Relaxed point defects in SrTe3O8 (P42/m)

Each is one defect in a periodic cell, named by the atoms that it adds and removes. Nearby atoms may have rearranged, and its site needn't be the most stable one. Unless it was free, the lattice is the bulk crystal's, which may come from another functional.

Ge in place of one Te atom (GeO32Sr4Te11, charge -1, atomic moments summing to 0.9 μB), loosely relaxed in r2SCAN:
48
Lattice="0 6.8697 -6.7764 6.8697 0 -6.7764 -6.8697 0 -6.7764" pbc="T T T"
O -0.331 4.657 -16.918
O 1.686 6.048 -16.928
O -2.787 5.616 -15.642
Sr -0.04 6.829 -15.224
O -1.27 2.803 -14.883
O 1.27 4.071 -14.883
O 0.826 1.742 -13.552
Ge -0.001 3.436 -13.553
O -0.826 5.131 -13.555
Te -2.908 5.369 -13.555
Te 3.876 5.379 -13.553
O -4.648 6.555 -13.553
O 2.226 6.558 -13.553
O -1.271 2.802 -12.224
O 1.27 4.07 -12.224
Sr 0.04 0.042 -11.883
Sr -0.041 6.83 -11.884
O 2.787 1.258 -11.465
O -2.785 5.616 -11.467
O 4.04 5.603 -11.487
Te -1.47 2.978 -10.275
Te 1.471 3.895 -10.276
Te 3.436 0.001 -10.159
O -1.686 0.825 -10.179
O 0.331 2.216 -10.191
O -0.331 4.657 -10.191
O 1.683 6.05 -10.18
Te 5.398 2.978 -10.055
Te -5.401 3.894 -10.056
O -4.085 1.257 -8.864
O 2.828 1.27 -8.844
O -2.829 5.6 -8.845
O -1.266 2.82 -8.109
O 1.265 4.055 -8.106
O -2.223 0.318 -6.778
O 4.643 0.314 -6.777
Te -3.962 1.503 -6.776
Te 2.993 1.493 -6.777
O 0.82 1.681 -6.779
Te 0 3.437 -6.777
O -0.82 5.192 -6.775
O -1.264 2.818 -5.447
O 1.268 4.052 -5.445
O 2.827 1.272 -4.709
Te 3.433 0.003 -3.395
O -1.684 0.823 -3.374
O 0.331 2.216 -3.363
Sr 0.04 0.042 -1.67

Ge in place of one Te atom (GeO32Sr4Te11, charge +1, atomic moments summing to 0.9 μB), loosely relaxed in r2SCAN:
48
Lattice="0 6.8697 -6.7764 6.8697 0 -6.7764 -6.8697 0 -6.7764" pbc="T T T"
Sr 0.095 6.867 -18.6
O -0.277 4.642 -16.976
O 1.733 6.004 -16.942
O -2.713 5.618 -15.576
Sr -0.024 6.69 -15.208
O 1.371 4.203 -14.935
O -1.135 2.77 -14.746
O -2.375 3.028 -14.089
Ge 0.339 3.601 -13.612
O -0.822 5.048 -13.455
Te -2.91 5.377 -13.522
Te 3.891 5.369 -13.497
O 2.198 6.488 -13.508
O -4.664 6.582 -13.521
O 0.837 1.84 -13.428
O 1.271 4.212 -12.153
Sr 0.002 6.745 -11.805
O 2.825 1.255 -11.418
O -2.754 5.574 -11.434
O 4.076 5.596 -11.431
O 0.25 2.273 -10.326
Te 5.406 3.014 -10.291
Te 1.522 3.913 -10.21
Te -3.401 0.013 -10.109
O -1.666 0.854 -10.12
Te -5.314 3.874 -10.126
O 1.729 6.032 -10.066
Te -3.398 6.841 -10.125
O -0.303 4.67 -10.031
Te -1.477 3.03 -9.925
O 2.783 1.206 -8.794
O -4.018 1.3 -8.806
O -2.782 5.569 -8.805
O -1.319 2.812 -8.056
O 1.301 3.934 -8.081
Te 2.919 1.424 -6.773
O 0.721 1.635 -6.754
O -0.775 5.168 -6.759
O -2.178 0.311 -6.707
O 4.618 0.322 -6.741
Te -3.889 1.48 -6.7
Te 0.079 3.449 -6.74
O -1.282 2.838 -5.458
O 1.317 4.014 -5.435
O 2.815 1.244 -4.672
O -1.679 0.835 -3.358
O 0.308 2.232 -3.311
Sr 0.045 0.107 -1.626

Ge in place of one Te atom (GeO32Sr4Te11, charge +3, atomic moments summing to 0.9 μB), loosely relaxed in r2SCAN:
48
Lattice="0 6.8697 -6.7764 6.8697 0 -6.7764 -6.8697 0 -6.7764" pbc="T T T"
O -0.29 4.661 -17.063
O 1.735 6.067 -16.88
O -2.748 5.59 -15.579
Sr -0.066 6.699 -15.216
O 1.172 4.249 -14.921
O -1.457 2.637 -14.365
O -2.619 2.91 -13.554
Ge 0.192 3.543 -13.603
O -4.654 6.6 -13.552
O 0.846 1.828 -13.515
O -0.953 5.031 -13.465
Te 3.925 5.277 -13.517
Te -2.935 5.447 -13.53
O 2.217 6.397 -13.545
O 1.146 4.203 -12.192
Sr -0.023 6.762 -11.859
Sr 0.119 0.027 -11.831
O 4.043 5.544 -11.457
O -2.798 5.551 -11.489
O 2.837 1.291 -11.418
Te 5.427 3.011 -10.372
O 0.26 2.28 -10.341
Te 1.506 3.929 -10.275
Te -3.389 0.005 -10.152
O -1.665 0.827 -10.165
O 1.73 6.097 -10.174
Te -5.338 3.91 -10.058
Te -3.386 6.851 -10.143
O -0.308 4.686 -10.032
Te -1.451 3.04 -9.879
O -3.989 1.332 -8.884
O -2.785 5.548 -8.833
O 2.912 1.316 -8.724
O 1.368 4.084 -8.106
O -1.147 2.74 -8.018
Te 2.979 1.277 -6.782
O 1.044 1.726 -6.79
Te 0.211 3.521 -6.754
O 4.641 0.248 -6.743
O -2.191 0.355 -6.738
Te -3.918 1.525 -6.744
O -0.784 5.152 -6.733
O -1.09 2.71 -5.483
O 1.419 4.071 -5.436
O 2.893 1.344 -4.837
O -1.67 0.818 -3.404
O 0.28 2.262 -3.165
Sr 0.046 0.052 -1.664
